Relaxed structures from a DFT study of one V atom on free-standing monolayer h-BN with a four-atom hole (one N and its three neighbours) whose 6 rim atoms are replaced by O

They can include metastable forms and reference structures, such as a clean host or a free molecule. Learned potentials proposed many of the starting structures, and made any amorphous part.

A slab (B33N29O6V, net moment 3 μB), relaxed in r2SCAN+rVV10:
69
Lattice="14.9964 0 0 -7.4982 12.9873 0 0 0 14" pbc="T T F"
O -6.162 10.804 6.143
B 3.706 0.663 6.214
B 6.227 0.709 6.221
B 8.737 0.708 6.219
B 11.266 0.656 6.202
N 3.674 2.119 6.179
N 11.293 2.115 6.191
O -1.221 2.244 6.159
O 1.182 2.237 6.205
N 6.218 2.15 6.204
N 8.746 2.15 6.207
B -0.038 2.928 6.213
B 2.439 2.88 6.209
B 4.95 2.855 6.191
B 7.483 2.872 6.203
B 10.018 2.852 6.2
B 12.536 2.869 6.187
N 2.475 4.317 6.198
N 4.974 4.307 6.192
N 7.482 4.317 6.195
N 9.99 4.305 6.198
N 12.487 4.316 6.202
N -0.017 4.351 6.204
B 3.731 5.037 6.199
B 6.231 5.041 6.195
B 8.733 5.04 6.196
B 11.233 5.034 6.205
B -1.272 5.056 6.209
B 1.234 5.056 6.211
N -1.269 6.49 6.218
N 1.234 6.489 6.22
N 3.734 6.481 6.205
N 6.237 6.496 6.193
N 8.725 6.496 6.192
N 11.228 6.48 6.207
B -2.519 7.202 6.217
B -0.018 7.207 6.226
B 2.484 7.203 6.22
B 4.984 7.21 6.202
B 7.481 7.247 6.189
B 9.979 7.207 6.198
N -2.511 8.641 6.22
N -0.018 8.646 6.234
N 2.476 8.641 6.228
N 4.978 8.654 6.204
N 7.48 8.72 6.179
N 9.983 8.653 6.191
B -3.754 9.356 6.205
B -1.264 9.366 6.232
B 1.229 9.366 6.236
B 3.72 9.359 6.22
B 6.203 9.426 6.19
B 8.756 9.419 6.172
N -3.739 10.795 6.199
N -1.26 10.808 6.234
N 1.224 10.808 6.237
N 3.705 10.795 6.221
O 6.128 10.808 6.184
B -4.981 11.497 6.174
B -2.502 11.526 6.223
B -0.017 11.534 6.236
B 2.468 11.526 6.229
B 4.947 11.513 6.201
O -4.97 12.887 6.171
O 4.927 12.887 6.187
N -2.523 12.969 6.221
N -0.018 12.977 6.227
N 2.487 12.968 6.218
V 1.081 0.793 7.856

A slab (B33N29O6V, net moment 1 μB), relaxed in r2SCAN+rVV10:
69
Lattice="14.9964 0 0 -7.4982 12.9873 0 0 0 14" pbc="T T F"
N 7.491 0 0.002
V 0.397 0.228 0.003
B 3.713 0.671 0.002
B 6.235 0.716 0.002
B 8.748 0.718 0.002
B 11.278 0.67 0.002
N 3.667 2.118 0.002
N 11.304 2.124 0.002
O 1.167 2.249 0.003
N 6.222 2.157 0.002
N 8.754 2.159 0.002
O -1.203 2.254 0.003
B 2.437 2.881 0.002
B 4.955 2.861 0.002
B 7.489 2.879 0.002
B 10.024 2.862 0.002
B 12.538 2.883 0.002
B -0.029 2.968 0.002
N 2.477 4.319 0.002
N 4.978 4.311 0.002
N 7.488 4.324 0.002
N 9.998 4.313 0.001
N 12.497 4.324 0.001
N -0.011 4.375 0.002
B 3.737 5.043 0.002
B 6.237 5.047 0.002
B 8.74 5.047 0.001
B 11.239 5.044 0.001
B -1.267 5.073 0.001
B 1.246 5.072 0.002
N -1.259 6.502 0.001
N 1.246 6.502 0.001
N 3.744 6.488 0.002
N 6.246 6.503 0.002
N 8.733 6.503 0.001
N 11.237 6.488 0.001
B -2.509 7.21 0.001
B -0.006 7.219 0.001
B 2.497 7.214 0.002
B 4.995 7.218 0.002
B 9.987 7.213 0.001
B 7.49 7.251 0.001
N -2.497 8.647 0
N -0.004 8.657 0.001
N 2.49 8.652 0.002
N 4.993 8.667 0.002
N 7.491 8.729 0.001
N 9.993 8.662 0.001
B -3.739 9.354 0
B -1.25 9.374 0.001
B 1.243 9.377 0.001
B 3.733 9.369 0.002
B 6.218 9.434 0.002
B 8.765 9.418 0.001
O -6.148 10.82 0.001
N -3.715 10.792 0
N -1.245 10.817 0.001
N 1.239 10.819 0.002
N 3.72 10.806 0.002
O 6.15 10.83 0.002
B -4.943 11.479 0.001
B -2.483 11.532 0.001
B -0.003 11.543 0.001
B 2.481 11.537 0.002
B 4.954 11.519 0.002
O -4.967 12.874 0.002
O 4.955 12.9 0.002
N -2.52 12.975 0.001
N 2.504 12.979 0.002
